Relaxed structures from a DFT study of interstitial H at the antiphase boundary on (110) in SiC (F-43m)

They can include metastable forms and reference structures, such as a clean host or a free molecule. Learned potentials proposed many of the starting structures, and made any amorphous part.

A guest at one site (C176HSi176, charge +1), relaxed in r2SCAN:
353
Lattice="6.1609 -8.7129 0 6.1609 8.7129 0 0 0 34.0665" pbc="T T T"
Si 4.617 -6.319 0.665
Si 7.702 -6.31 0.651
C 6.159 -5.228 0.677
Si 1.541 -1.965 0.671
Si 4.62 -1.96 0.665
Si 7.702 -1.96 0.662
Si 10.783 -1.96 0.665
C 3.078 -0.87 0.684
C 6.161 -0.873 0.679
C 9.243 -0.873 0.679
Si 4.625 2.394 0.665
Si 7.702 2.391 0.667
C 3.083 3.485 0.677
C 6.162 3.483 0.681
C 9.241 3.483 0.681
C 6.164 7.843 0.684
Si 6.148 -8.495 2.219
Si 3.079 -4.143 2.221
Si 6.153 -4.122 2.201
Si 9.251 -4.122 2.201
C 7.702 -3.05 2.204
C 4.616 -3.048 2.205
Si 3.095 0.218 2.219
Si 6.165 0.214 2.219
Si 9.238 0.214 2.219
C 1.541 1.322 2.216
C 4.624 1.306 2.207
C 7.702 1.304 2.207
C 10.779 1.306 2.207
Si 6.163 4.569 2.221
C 4.627 5.665 2.205
C 7.702 5.661 2.212
Si 7.702 -6.174 3.646
Si 4.611 -6.33 3.739
Si 1.541 -1.975 3.746
Si 4.625 -1.968 3.738
Si 7.702 -1.963 3.737
Si 10.778 -1.968 3.738
Si 4.631 2.383 3.739
Si 7.702 2.388 3.74
C 6.145 -5.216 3.777
C 3.082 -0.877 3.786
C 6.162 -0.878 3.776
C 9.242 -0.878 3.776
C 3.098 3.497 3.777
C 6.16 3.476 3.779
C 9.243 3.476 3.779
C 6.16 7.836 3.787
H 1.537 0.903 4.2
Si 3.081 -4.145 5.333
Si 6.157 -4.123 5.333
Si 9.246 -4.123 5.333
C 4.618 -3.056 5.255
C 7.702 -3.055 5.253
Si 6.172 0.21 5.331
Si 9.231 0.21 5.331
C 1.541 1.215 5.267
C 4.627 1.295 5.26
C 7.702 1.299 5.256
C 10.777 1.295 5.26
Si 6.162 4.568 5.333
C 4.624 5.657 5.255
C 7.702 5.65 5.259
Si 6.092 -8.555 5.376
Si 3.15 0.158 5.375
Si 4.614 -6.339 6.788
Si 7.701 -6.316 6.776
Si 1.541 -1.996 6.792
Si 4.635 -1.995 6.794
Si 7.702 -1.979 6.786
Si 10.768 -1.995 6.794
Si 4.628 2.374 6.788
Si 7.701 2.375 6.786
C 6.158 -5.244 6.891
C 3.09 -0.907 6.935
C 6.163 -0.886 6.911
C 9.241 -0.886 6.911
C 3.084 3.468 6.891
C 6.161 3.471 6.912
C 9.241 3.471 6.912
C 6.153 7.806 6.936
C 6.167 -4.567 8.39
C 3.083 -0.203 8.403
C 6.162 -0.2 8.397
C 9.241 -0.2 8.397
C 3.076 4.146 8.39
C 6.161 4.154 8.399
C 9.243 4.154 8.399
C 6.159 8.51 8.403
Si 4.624 -3.473 8.536
Si 7.702 -3.465 8.53
Si 1.541 0.88 8.522
Si 4.623 0.892 8.537
Si 7.701 0.894 8.533
Si 10.78 0.892 8.537
Si 4.618 5.24 8.536
Si 7.702 5.244 8.539
Si 6.161 -5.662 9.98
C 7.702 -2.385 10.049
Si 3.082 -1.305 9.989
Si 6.162 -1.301 9.983
Si 9.241 -1.301 9.983
C 1.541 1.968 10.036
Si 3.081 3.051 9.98
Si 6.162 3.055 9.986
Si 9.241 3.055 9.986
Si 6.16 7.408 9.99
C 4.623 -2.386 10.05
C 4.621 1.973 10.053
C 7.702 1.973 10.053
C 10.782 1.973 10.053
C 4.619 6.327 10.05
C 7.702 6.329 10.054
C 6.162 -4.563 11.525
C 3.082 -0.206 11.53
C 6.162 -0.206 11.529
C 9.241 -0.206 11.529
C 3.08 4.15 11.525
C 6.161 4.152 11.53
C 9.242 4.152 11.53
C 6.16 8.507 11.53
Si 4.622 -3.476 11.571
Si 7.702 -3.475 11.569
Si 1.541 0.878 11.565
Si 4.622 0.881 11.572
Si 7.702 0.882 11.571
Si 10.781 0.881 11.572
Si 4.62 5.237 11.571
Si 7.702 5.237 11.573
Si 6.161 -5.655 13.085
C 4.622 -2.386 13.097
C 7.702 -2.386 13.096
Si 3.081 -1.299 13.088
Si 6.162 -1.298 13.087
Si 9.241 -1.298 13.087
C 1.541 1.97 13.092
C 4.621 1.971 13.098
C 7.702 1.971 13.098
C 10.782 1.971 13.098
Si 3.081 3.058 13.085
Si 6.161 3.058 13.088
Si 9.242 3.058 13.088
C 4.621 6.327 13.097
C 7.702 6.327 13.099
Si 6.161 7.414 13.088
C 6.161 -4.563 14.623
Si 4.621 -3.474 14.636
Si 7.702 -3.474 14.636
C 3.081 -0.206 14.625
C 6.161 -0.206 14.625
C 9.242 -0.206 14.625
Si 1.541 0.883 14.634
Si 4.621 0.883 14.637
Si 7.702 0.883 14.637
Si 10.782 0.883 14.637
C 3.081 4.15 14.623
C 6.161 4.151 14.626
C 9.242 4.151 14.626
Si 4.621 5.239 14.636
Si 7.702 5.239 14.638
C 6.161 8.507 14.625
Si 6.161 -5.652 16.172
C 4.621 -2.384 16.169
C 7.702 -2.384 16.168
Si 3.081 -1.296 16.173
Si 6.161 -1.296 16.173
Si 9.242 -1.296 16.173
C 1.541 1.972 16.167
C 4.621 1.972 16.169
C 7.702 1.972 16.169
C 10.782 1.972 16.169
Si 3.081 3.06 16.172
Si 6.161 3.061 16.174
Si 9.242 3.061 16.174
C 4.621 6.329 16.169
C 7.702 6.329 16.17
Si 6.161 7.417 16.173
C 6.161 -4.561 17.712
Si 4.621 -3.472 17.709
Si 7.702 -3.472 17.709
C 3.081 -0.205 17.713
C 6.161 -0.205 17.713
C 9.242 -0.205 17.713
Si 1.541 0.884 17.708
Si 4.621 0.885 17.709
Si 7.702 0.884 17.709
Si 10.782 0.885 17.709
C 3.081 4.152 17.712
C 6.161 4.152 17.713
C 9.242 4.152 17.713
Si 4.621 5.241 17.709
Si 7.702 5.241 17.71
C 6.161 8.508 17.713
C 4.621 -2.383 19.24
C 7.702 -2.383 19.24
C 1.541 1.974 19.24
C 4.621 1.974 19.241
C 7.702 1.974 19.241
C 10.782 1.974 19.241
C 4.621 6.33 19.24
C 7.702 6.33 19.241
Si 6.161 -5.652 19.258
Si 3.081 -1.295 19.259
Si 6.161 -1.295 19.259
Si 9.242 -1.295 19.259
Si 3.081 3.061 19.259
Si 6.161 3.061 19.259
Si 9.242 3.061 19.259
Si 6.161 7.418 19.259
C 6.161 -4.558 20.809
Si 4.621 -3.471 20.774
Si 7.702 -3.471 20.774
C 3.081 -0.201 20.81
C 6.161 -0.201 20.809
C 9.242 -0.201 20.809
Si 1.541 0.885 20.774
Si 4.621 0.885 20.775
Si 7.702 0.885 20.775
Si 10.782 0.885 20.775
C 3.081 4.155 20.809
C 6.161 4.155 20.81
C 9.242 4.155 20.81
Si 4.621 5.242 20.774
Si 7.702 5.242 20.775
C 6.161 8.512 20.81
C 4.621 -2.378 22.287
C 7.702 -2.378 22.287
C 1.541 1.978 22.287
C 4.621 1.978 22.287
C 7.702 1.978 22.287
C 10.782 1.978 22.287
C 4.621 6.335 22.287
C 7.702 6.335 22.287
Si 6.161 -5.653 22.361
Si 3.081 -1.297 22.362
Si 6.161 -1.297 22.361
Si 9.242 -1.297 22.361
Si 3.081 3.059 22.361
Si 6.161 3.059 22.362
Si 9.242 3.059 22.362
Si 6.161 7.416 22.362
Si 4.621 -3.459 23.811
Si 7.702 -3.459 23.81
Si 1.541 0.897 23.811
Si 4.621 0.897 23.811
Si 7.702 0.897 23.811
Si 10.782 0.897 23.811
Si 4.621 5.254 23.811
Si 7.702 5.254 23.811
C 6.161 -4.552 23.942
C 3.081 -0.196 23.942
C 6.161 -0.196 23.942
C 9.242 -0.196 23.942
C 3.081 4.161 23.942
C 6.161 4.161 23.942
C 9.242 4.161 23.942
C 6.161 8.517 23.942
C 6.161 -5.238 25.428
C 3.081 -0.882 25.429
C 6.161 -0.882 25.428
C 9.242 -0.882 25.428
C 3.081 3.475 25.428
C 6.161 3.475 25.429
C 9.242 3.475 25.429
C 6.161 7.831 25.429
Si 4.621 -6.332 25.556
Si 7.702 -6.332 25.556
Si 1.541 -1.975 25.557
Si 4.621 -1.975 25.556
Si 7.702 -1.975 25.556
Si 10.782 -1.975 25.556
Si 4.621 2.381 25.556
Si 7.702 2.381 25.556
Si 6.161 -8.493 27.006
Si 3.081 -4.137 27.006
Si 6.161 -4.137 27.005
Si 9.242 -4.137 27.005
Si 3.081 0.22 27.006
Si 6.161 0.22 27.005
Si 9.242 0.22 27.005
Si 6.161 4.576 27.006
C 4.621 -3.056 27.084
C 7.702 -3.056 27.083
C 1.541 1.301 27.084
C 4.621 1.301 27.084
C 7.702 1.301 27.084
C 10.782 1.301 27.084
C 4.621 5.657 27.084
C 7.702 5.657 27.084
Si 4.621 -6.319 28.592
Si 7.702 -6.319 28.592
C 6.161 -5.233 28.561
Si 1.541 -1.963 28.593
Si 4.621 -1.963 28.592
Si 7.702 -1.963 28.592
Si 10.782 -1.963 28.592
C 3.081 -0.876 28.562
C 6.161 -0.876 28.561
C 9.242 -0.876 28.561
Si 4.621 2.394 28.592
Si 7.702 2.393 28.593
C 3.081 3.48 28.561
C 6.161 3.48 28.562
C 9.242 3.48 28.562
C 6.161 7.837 28.562
Si 6.161 -8.495 30.109
Si 3.081 -4.139 30.109
Si 6.161 -4.138 30.107
Si 9.242 -4.138 30.107
C 4.621 -3.051 30.13
C 7.702 -3.052 30.129
Si 3.081 0.218 30.109
Si 6.162 0.217 30.108
Si 9.242 0.217 30.108
C 1.541 1.305 30.131
C 4.621 1.305 30.131
C 7.702 1.305 30.13
C 10.782 1.305 30.131
Si 6.162 4.574 30.109
C 4.621 5.661 30.13
C 7.702 5.662 30.132
Si 4.62 -6.319 31.658
Si 7.702 -6.317 31.656
C 6.161 -5.23 31.657
Si 1.541 -1.963 31.66
Si 4.621 -1.962 31.658
Si 7.702 -1.962 31.657
Si 10.782 -1.962 31.658
C 3.081 -0.873 31.659
C 6.161 -0.874 31.657
C 9.242 -0.874 31.657
Si 4.622 2.394 31.658
Si 7.702 2.393 31.659
C 3.081 3.483 31.657
C 6.162 3.483 31.659
C 9.242 3.483 31.659
C 6.162 7.84 31.66
Si 6.16 -8.495 33.195
Si 3.08 -4.14 33.196
Si 6.16 -4.136 33.191
Si 9.243 -4.136 33.191
C 7.702 -3.051 33.2
C 4.619 -3.049 33.202
Si 3.082 0.218 33.195
Si 6.162 0.217 33.194
Si 9.241 0.217 33.194
C 1.541 1.305 33.202
C 4.621 1.305 33.202
C 7.702 1.305 33.202
C 10.782 1.305 33.202
Si 6.162 4.573 33.196
C 4.623 5.663 33.202
C 7.702 5.663 33.205

A guest at one site (C176HSi176, charge +1), relaxed in r2SCAN:
353
Lattice="6.1609 -8.7129 0 6.1609 8.7129 0 0 0 34.0665" pbc="T T T"
C 6.162 -5.233 0.645
Si 4.619 -1.955 0.642
Si 7.705 -1.955 0.642
Si 4.619 -6.32 0.652
Si 7.705 -6.32 0.652
Si 1.54 -1.963 0.658
Si 10.784 -1.963 0.658
C 3.079 -0.87 0.668
C 6.162 -0.87 0.664
C 9.245 -0.87 0.668
Si 4.622 2.395 0.656
Si 7.702 2.395 0.656
C 3.081 3.484 0.669
C 6.162 3.484 0.671
C 9.243 3.484 0.669
C 6.162 7.84 0.673
Si 6.162 -4.123 2.14
Si 6.162 -8.498 2.213
Si 3.076 -4.139 2.204
Si 9.247 -4.139 2.204
C 4.619 -3.044 2.184
C 7.705 -3.044 2.184
Si 3.077 0.225 2.202
Si 6.162 0.228 2.198
Si 9.247 0.225 2.202
C 1.538 1.309 2.198
C 4.619 1.308 2.196
C 7.704 1.308 2.196
C 10.786 1.309 2.198
Si 6.162 4.571 2.212
C 4.622 5.662 2.2
C 7.701 5.662 2.2
Si 4.605 -6.327 3.728
Si 7.718 -6.327 3.728
C 6.162 -5.24 3.711
Si 1.536 -1.966 3.732
Si 10.788 -1.966 3.732
Si 4.602 -1.921 3.688
Si 7.722 -1.921 3.688
Si 4.625 2.389 3.731
Si 7.699 2.389 3.731
C 3.067 -0.862 3.763
C 6.162 -0.865 3.756
C 9.257 -0.862 3.763
C 3.082 3.48 3.766
C 6.162 3.478 3.771
C 9.241 3.48 3.766
C 6.162 7.838 3.774
Si 6.162 -3.928 4.951
C 4.604 -3.029 5.213
C 7.719 -3.029 5.213
C 4.62 5.654 5.25
C 7.704 5.654 5.25
Si 6.162 -8.502 5.331
Si 3.072 -4.148 5.314
Si 9.251 -4.148 5.314
Si 3.082 0.215 5.329
Si 6.162 0.22 5.322
Si 9.241 0.215 5.329
C 1.534 1.307 5.257
C 4.62 1.299 5.25
C 7.704 1.299 5.25
C 10.789 1.307 5.257
Si 6.162 4.568 5.326
H 6.161 -4.491 6.498
Si 4.574 -6.38 6.816
Si 7.749 -6.38 6.816
Si 1.54 -1.989 6.784
Si 4.634 -1.989 6.787
Si 7.689 -1.989 6.787
Si 10.783 -1.989 6.784
Si 4.623 2.375 6.781
Si 7.7 2.375 6.781
C 3.086 -0.9 6.911
C 6.161 -0.888 6.902
C 9.237 -0.9 6.911
C 3.078 3.48 6.907
C 6.161 3.469 6.91
C 9.245 3.48 6.907
C 6.161 7.823 6.911
C 6.161 -5.393 7.167
C 3.091 -0.223 8.407
C 6.161 -0.204 8.394
C 9.232 -0.223 8.407
C 3.082 4.15 8.401
C 9.241 4.15 8.401
C 6.161 4.15 8.4
C 6.161 8.504 8.401
C 6.161 -4.599 8.525
Si 4.619 0.887 8.533
Si 7.704 0.887 8.533
Si 4.623 5.244 8.536
Si 7.699 5.244 8.536
Si 4.621 -3.483 8.558
Si 7.702 -3.483 8.558
Si 1.553 0.862 8.558
Si 10.77 0.862 8.558
Si 3.084 -1.315 9.995
Si 6.161 -1.305 9.988
Si 9.238 -1.315 9.995
Si 3.083 3.044 9.992
Si 6.161 3.048 9.986
Si 9.239 3.044 9.992
Si 6.161 7.401 9.993
Si 6.161 -5.688 10.065
C 4.624 -2.392 10.062
C 7.698 -2.392 10.062
C 1.545 1.955 10.07
C 4.622 1.964 10.055
C 7.7 1.964 10.055
C 10.777 1.955 10.07
C 4.62 6.321 10.058
C 7.702 6.321 10.058
C 3.084 -0.217 11.539
C 6.161 -0.212 11.534
C 9.238 -0.217 11.539
C 3.08 4.143 11.535
C 6.161 4.143 11.534
C 9.242 4.143 11.535
C 6.161 8.497 11.539
C 6.161 -4.573 11.572
Si 4.621 -3.485 11.586
Si 7.701 -3.485 11.586
Si 1.544 0.866 11.588
Si 4.621 0.874 11.576
Si 7.701 0.874 11.576
Si 10.777 0.866 11.588
Si 4.621 5.23 11.577
Si 7.701 5.23 11.577
Si 6.161 -5.666 13.117
C 4.621 -2.393 13.108
C 7.7 -2.393 13.108
Si 3.081 -1.308 13.097
Si 6.161 -1.305 13.094
Si 9.24 -1.308 13.097
C 1.541 1.961 13.111
C 4.621 1.963 13.103
C 7.701 1.963 13.103
C 10.781 1.961 13.111
Si 3.08 3.05 13.095
Si 9.241 3.05 13.095
Si 6.161 3.051 13.092
C 4.62 6.318 13.104
C 7.702 6.318 13.104
Si 6.161 7.404 13.096
C 6.161 -4.57 14.644
Si 4.621 -3.481 14.647
Si 7.701 -3.481 14.647
C 3.081 -0.214 14.633
C 6.161 -0.213 14.631
C 9.241 -0.214 14.633
Si 1.541 0.873 14.648
Si 4.62 0.876 14.643
Si 7.701 0.876 14.643
Si 10.781 0.873 14.648
C 3.08 4.143 14.632
C 6.161 4.143 14.63
C 9.242 4.143 14.632
Si 4.62 5.231 14.643
Si 7.701 5.231 14.643
C 6.161 8.498 14.633
Si 6.161 -5.66 16.187
C 4.621 -2.391 16.176
C 7.701 -2.391 16.176
Si 3.08 -1.303 16.18
Si 6.161 -1.303 16.179
Si 9.241 -1.303 16.18
C 1.54 1.965 16.177
C 4.62 1.965 16.174
C 7.701 1.965 16.174
C 10.781 1.965 16.177
Si 3.08 3.053 16.179
Si 6.161 3.053 16.178
Si 9.241 3.053 16.179
C 4.62 6.321 16.174
C 7.701 6.321 16.174
Si 6.161 7.409 16.18
C 6.161 -4.567 17.722
Si 4.621 -3.479 17.715
Si 7.701 -3.479 17.715
C 3.08 -0.211 17.718
C 6.161 -0.211 17.717
C 9.241 -0.211 17.718
Si 1.54 0.877 17.716
Si 4.62 0.878 17.713
Si 7.701 0.878 17.713
Si 10.781 0.877 17.716
C 3.08 4.145 17.717
C 6.161 4.145 17.717
C 9.241 4.145 17.717
Si 4.62 5.234 17.714
Si 7.701 5.234 17.714
C 6.161 8.501 17.718
C 4.621 -2.388 19.244
C 7.701 -2.388 19.244
C 1.54 1.968 19.244
C 4.621 1.968 19.243
C 7.701 1.968 19.243
C 10.782 1.968 19.244
C 4.621 6.324 19.243
C 7.701 6.324 19.243
Si 6.161 -5.658 19.265
Si 3.08 -1.301 19.263
Si 6.161 -1.301 19.262
Si 9.241 -1.301 19.263
Si 3.08 3.055 19.263
Si 6.161 3.055 19.262
Si 9.241 3.055 19.263
Si 6.161 7.411 19.263
C 6.161 -4.563 20.813
Si 4.621 -3.476 20.777
Si 7.701 -3.476 20.777
C 3.081 -0.206 20.811
C 6.161 -0.206 20.811
C 9.241 -0.206 20.811
Si 1.54 0.88 20.777
Si 4.621 0.88 20.776
Si 7.701 0.88 20.776
Si 10.782 0.88 20.777
C 3.08 4.15 20.811
C 6.161 4.15 20.811
C 9.242 4.15 20.811
Si 4.621 5.236 20.776
Si 7.701 5.236 20.776
C 6.161 8.506 20.811
C 4.621 -2.382 22.287
C 7.701 -2.382 22.287
C 1.54 1.974 22.288
C 4.621 1.974 22.287
C 7.701 1.974 22.287
C 10.782 1.974 22.288
C 4.621 6.33 22.287
C 7.701 6.33 22.287
Si 6.161 -5.658 22.363
Si 3.081 -1.302 22.362
Si 6.161 -1.301 22.362
Si 9.242 -1.302 22.362
Si 3.081 3.055 22.362
Si 6.161 3.055 22.362
Si 9.242 3.055 22.362
Si 6.161 7.411 22.362
Si 4.621 -3.463 23.809
Si 7.701 -3.463 23.809
Si 1.541 0.893 23.81
Si 4.621 0.893 23.809
Si 7.702 0.893 23.809
Si 10.782 0.893 23.81
Si 4.621 5.25 23.81
Si 7.702 5.25 23.81
C 6.161 -4.556 23.94
C 3.081 -0.199 23.94
C 6.161 -0.199 23.94
C 9.242 -0.199 23.94
C 3.081 4.157 23.94
C 6.161 4.157 23.94
C 9.242 4.157 23.94
C 6.161 8.513 23.941
C 6.162 -5.242 25.425
C 3.081 -0.885 25.426
C 6.162 -0.885 25.425
C 9.242 -0.885 25.426
C 3.081 3.471 25.426
C 6.162 3.471 25.426
C 9.242 3.471 25.426
C 6.162 7.827 25.426
Si 4.621 -6.335 25.553
Si 7.702 -6.335 25.553
Si 1.541 -1.979 25.554
Si 4.621 -1.978 25.553
Si 7.702 -1.978 25.553
Si 10.782 -1.979 25.554
Si 4.621 2.378 25.553
Si 7.702 2.378 25.553
Si 6.162 -8.496 27.001
Si 3.081 -4.14 27.001
Si 6.162 -4.14 26.999
Si 9.242 -4.14 27.001
Si 3.081 0.217 27.001
Si 6.162 0.217 27
Si 9.242 0.217 27.001
Si 6.162 4.573 27.001
C 4.622 -3.059 27.078
C 7.702 -3.059 27.078
C 1.541 1.297 27.079
C 4.621 1.298 27.079
C 7.702 1.298 27.079
C 10.782 1.297 27.079
C 4.621 5.654 27.08
C 7.702 5.654 27.08
Si 4.622 -6.322 28.586
Si 7.702 -6.322 28.586
C 6.162 -5.236 28.553
Si 1.541 -1.965 28.587
Si 4.622 -1.964 28.585
Si 7.702 -1.964 28.585
Si 10.783 -1.965 28.587
C 3.081 -0.879 28.555
C 6.162 -0.878 28.554
C 9.242 -0.879 28.555
Si 4.622 2.392 28.586
Si 7.702 2.392 28.586
C 3.081 3.478 28.555
C 6.162 3.478 28.556
C 9.242 3.478 28.555
C 6.162 7.834 28.556
Si 6.162 -8.497 30.102
Si 3.081 -4.14 30.1
Si 6.162 -4.14 30.095
Si 9.242 -4.14 30.1
C 4.622 -3.053 30.12
C 7.702 -3.053 30.12
Si 3.081 0.216 30.1
Si 6.162 0.217 30.099
Si 9.242 0.216 30.1
C 1.541 1.303 30.123
C 4.622 1.304 30.123
C 7.702 1.304 30.123
C 10.783 1.303 30.123
Si 6.162 4.572 30.102
C 4.622 5.66 30.124
C 7.702 5.66 30.124
Si 4.621 -6.32 31.648
Si 7.703 -6.32 31.648
C 6.162 -5.232 31.642
Si 4.621 -1.962 31.645
Si 7.703 -1.962 31.645
C 3.081 -0.874 31.648
C 6.162 -0.873 31.647
C 9.243 -0.874 31.648
Si 4.622 2.394 31.65
Si 7.702 2.394 31.65
C 3.081 3.482 31.649
C 9.243 3.482 31.649
Si 1.541 -1.964 31.651
Si 10.783 -1.964 31.651
C 6.162 3.482 31.65
C 6.162 7.838 31.651
Si 6.162 -8.497 33.188
Si 3.081 -4.139 33.184
Si 6.162 -4.136 33.168
Si 9.243 -4.139 33.184
C 4.621 -3.05 33.186
C 7.703 -3.05 33.186
Si 3.081 0.218 33.183
Si 6.162 0.22 33.181
Si 9.243 0.218 33.183
C 1.541 1.305 33.192
C 4.621 1.306 33.192
C 7.703 1.306 33.192
C 10.783 1.305 33.192
Si 6.162 4.573 33.187
C 4.622 5.662 33.194
C 7.702 5.662 33.194
